Relaxed point defects in KNaSb2S4 (C2)

Each is one defect in a periodic cell, named by the atoms that it adds and removes. Nearby atoms may have rearranged, and its site needn't be the most stable one. Unless it was free, the lattice is the bulk crystal's, which may come from another functional.

Sn in place of one Sb atom (K6Na6S24Sb11Sn, charge +1), relaxed in r2SCAN+rVV10:
48
Lattice="3.7833 8.5602 -5.7348 -3.7833 8.5602 5.7348 9.0976 -4.2801 5.7086" pbc="T T T"
S 3.519 9.587 -3.418
Na 6.425 7.309 -2.86
S 4.39 5.147 -2.699
K 4.372 9.685 -0.25
S 1.876 7.991 -0.228
K 8.716 5.492 -0.056
Sn 0.012 0.176 -0.002
S 6.226 3.627 -0.048
K 0.009 5.555 -0.006
S 6.751 7.849 0.007
Sb 0.015 9.58 -0.014
S 2.473 12.055 0.041
K -0.007 13.748 0.013
S 2.45 3.743 0.081
Sb 4.39 5.239 0.064
S 8.572 0.874 2.677
S 0.182 9.299 2.71
S 8.475 9.359 2.717
S 4.342 13.528 2.729
Na 6.628 3.172 2.818
Sb 2.417 3.529 2.83
Sb 10.848 3.533 2.841
S 4.328 5.051 2.818
Sb 6.644 7.719 2.814
Na 10.928 7.664 2.777
Sb -1.754 7.836 2.846
Na 6.43 11.496 2.788
Sb 6.708 -0.724 2.866
S 4.707 9.209 2.886
Na -1.816 12.004 2.948
Sb 2.409 12.046 2.906
S 4.818 0.807 2.988
S 8.942 5.035 2.979
S 0.551 5.118 2.997
Na 2.457 7.385 2.964
S 2.401 3.55 5.639
S 6.58 7.789 5.63
S 7.045 11.832 5.627
S 6.723 -0.57 5.666
Sb 4.791 0.929 5.722
Sb 0.522 5.123 5.732
Sb 4.748 9.411 5.656
K 0.437 9.803 5.742
S -1.701 7.557 5.786
S 2.833 7.883 5.831
S 7.217 3.741 5.913
K 4.689 5.445 5.991
S 5.626 5.361 9.142

Sn in place of one Sb atom (K12Na12S48Sb23Sn, charge -1), relaxed in r2SCAN+rVV10:
96
Lattice="1.0206 -8.5602 11.4521 1.0206 8.5602 11.4521 -13.3912 0 -5.6998" pbc="T T T"
Na -10.974 -1.161 -2.839
S -8.567 0.717 -2.715
Sb -12.879 -3.399 0.027
S -10.479 -0.706 0.048
S -6.711 -0.694 -0.013
Sb -8.598 0.857 0.011
K -12.867 1.177 0
K -4.314 1.178 0.031
S -8.59 0.722 2.745
S -0.004 0.72 2.716
Na -10.477 -5.42 2.887
Na -6.195 -1.146 2.875
Sb -10.5 -0.814 2.896
Sb -1.882 -0.842 2.873
Na -10.488 3.108 2.893
Sb -6.211 3.424 2.867
S -8.062 -3.56 3.018
S -3.764 0.714 3.013
S -12.339 0.757 2.97
S -8.075 4.999 3.013
S -6.202 -4.947 5.67
Sb -8.101 -3.392 5.729
K -3.782 -3.101 5.732
S -10.5 -0.679 5.655
S -1.903 -0.673 5.667
Sb -3.795 0.883 5.74
K -8.089 1.182 5.738
S -6.193 3.605 5.673
K -3.768 5.477 5.72
S -9.98 -4.967 5.821
S -5.68 -0.689 5.809
S -9.971 3.598 5.825
S -1.385 3.578 5.798
Sb -8.079 5.168 5.753
S 0.503 5.015 8.446
S -3.802 -7.797 8.509
S 0.507 -3.57 8.454
S -8.068 -3.545 8.471
S -3.796 0.735 8.47
S -8.076 5.005 8.464
Na -5.665 -5.44 8.592
Sb -9.923 -5.135 8.633
Sb -1.382 -5.126 8.587
Na -10.019 -1.114 8.585
Na -1.345 -1.113 8.597
Sb -5.668 -0.838 8.615
Na -5.675 3.141 8.596
Sb -9.96 3.425 8.602
Sb -1.359 3.431 8.61
Sb -5.635 7.745 8.601
S -11.826 -3.6 8.742
S -3.249 -3.55 8.734
S -7.552 0.722 8.739
S -11.843 4.981 8.749
S -3.258 4.976 8.727
Sb 1.004 -7.676 11.436
S -1.396 -4.966 11.392
S -9.982 -4.946 11.41
S -5.691 -0.674 11.398
S -0.894 -0.692 11.427
S -9.979 3.591 11.411
S -1.403 3.607 11.388
Sb -3.304 5.156 11.45
S -5.172 -4.962 11.535
Sb -3.277 -3.399 11.477
K -7.571 -3.098 11.47
K 0.997 -3.082 11.465
S -9.462 -0.687 11.547
Sb -7.58 0.887 11.464
Sb 0.972 0.866 11.522
K -3.271 1.17 11.504
S -5.177 3.574 11.531
K -7.571 5.46 11.469
K 1.012 5.458 11.454
S -0.879 7.872 11.526
S 1.058 0.73 14.128
S -3.292 -3.594 14.191
S -7.567 0.729 14.194
S -3.277 4.991 14.183
Na -0.869 -5.411 14.312
Sn -0.853 -0.992 14.332
Sb -9.448 -0.838 14.335
Na -0.874 3.01 14.316
Sb -5.157 3.428 14.344
Na -5.115 -1.127 14.356
S -11.327 0.723 14.462
S -2.783 0.705 14.501
Sb 1.506 -3.398 17.149
S -9.474 -0.673 17.133
Sb -2.751 0.873 17.103
K 1.52 1.172 17.132
S -0.876 -0.669 17.216
K -7.054 1.183 17.202
S -4.654 -0.696 17.286
S -0.358 3.594 17.255
Na -0.402 -1.125 20.041

Sn in place of one Sb atom (K12Na12S48Sb23Sn, atomic moments summing to 0.6 μB), relaxed in r2SCAN+rVV10:
96
Lattice="1.0206 -8.5602 11.4521 1.0206 8.5602 11.4521 -13.3912 0 -5.6998" pbc="T T T"
Na -10.99 -1.15 -2.837
S -8.57 0.715 -2.712
S -6.714 -0.675 -0.045
Sb -8.601 0.889 0.012
K -4.301 1.186 0.005
S -10.479 -0.687 0.09
S -1.9 -0.686 0.084
S -8.59 0.735 2.738
S -0.003 0.728 2.724
Na -10.478 -5.428 2.887
Na -6.188 -1.142 2.875
Sb -10.474 -0.831 2.882
Sb -1.881 -0.838 2.874
Na -10.481 3.132 2.887
Sb -6.152 3.461 2.877
S -8.064 -3.551 3.017
S -12.353 0.717 3.028
S -3.764 0.719 3.006
S -8.048 4.999 3.015
S -6.196 -4.962 5.675
Sb -8.087 -3.399 5.738
Sb 0.494 -3.399 5.716
K -12.363 -3.095 5.743
K -3.786 -3.098 5.733
S -10.469 -0.679 5.687
S -1.904 -0.674 5.664
Sb -3.797 0.882 5.729
K -8.073 1.186 5.74
K 0.51 1.185 5.732
S -6.197 3.601 5.673
Sb -8.086 5.162 5.743
K -3.797 5.458 5.741
S -10.495 7.885 5.683
S -9.975 -4.968 5.821
S -5.68 -0.691 5.813
Sb -12.349 0.875 5.804
S -9.977 3.591 5.817
S -1.395 3.589 5.806
S 0.506 -3.558 8.443
S 0.503 5.012 8.444
S -8.085 -3.552 8.468
S -3.783 0.721 8.457
S -8.083 5.008 8.459
Na -5.67 -5.431 8.602
Sb -9.975 -5.099 8.618
Sb -1.372 -5.123 8.594
Na -9.959 -1.139 8.611
Na -1.371 -1.148 8.611
Sb -5.666 -0.84 8.607
Na -5.673 3.134 8.603
Sb -9.964 3.437 8.614
Sb -1.371 3.44 8.6
Sb -5.66 7.72 8.614
S -3.25 -3.556 8.732
S -11.865 -3.543 8.747
S -7.546 0.722 8.74
S -11.843 5.001 8.746
S -3.256 4.996 8.735
S -1.386 -4.953 11.386
S -9.989 -4.946 11.404
S -5.69 -0.678 11.4
S -9.986 3.6 11.404
S -1.395 3.601 11.394
K 1.013 5.465 11.449
Sb 1.005 -7.676 11.452
S -5.16 -4.951 11.545
Sb -3.272 -3.388 11.456
K -7.572 -3.1 11.47
S -9.463 -0.688 11.547
Sb -7.58 0.884 11.465
K -3.279 1.179 11.456
S -5.172 3.587 11.536
Sb -3.289 5.16 11.461
K -7.571 5.459 11.466
S -0.865 -0.696 11.586
S -3.247 -3.528 14.182
S -7.571 0.73 14.191
S 1.1 0.775 14.162
S -3.285 5.008 14.183
Na -0.869 -5.427 14.317
Na -5.167 -1.139 14.326
Sb -9.446 -0.838 14.34
Sn -0.874 -0.703 14.32
Na -0.874 3.14 14.318
Sb -5.164 3.44 14.328
S -11.336 0.715 14.475
S -2.843 0.772 14.475
S -0.894 -0.696 17.06
Sb -2.806 0.866 17.137
Sb 1.507 -3.396 17.171
K -7.067 1.185 17.197
K 1.525 1.177 17.181
S -4.683 -0.699 17.263
S -0.369 3.587 17.253
S -2.769 0.719 19.913
Na -0.367 -1.147 20.045
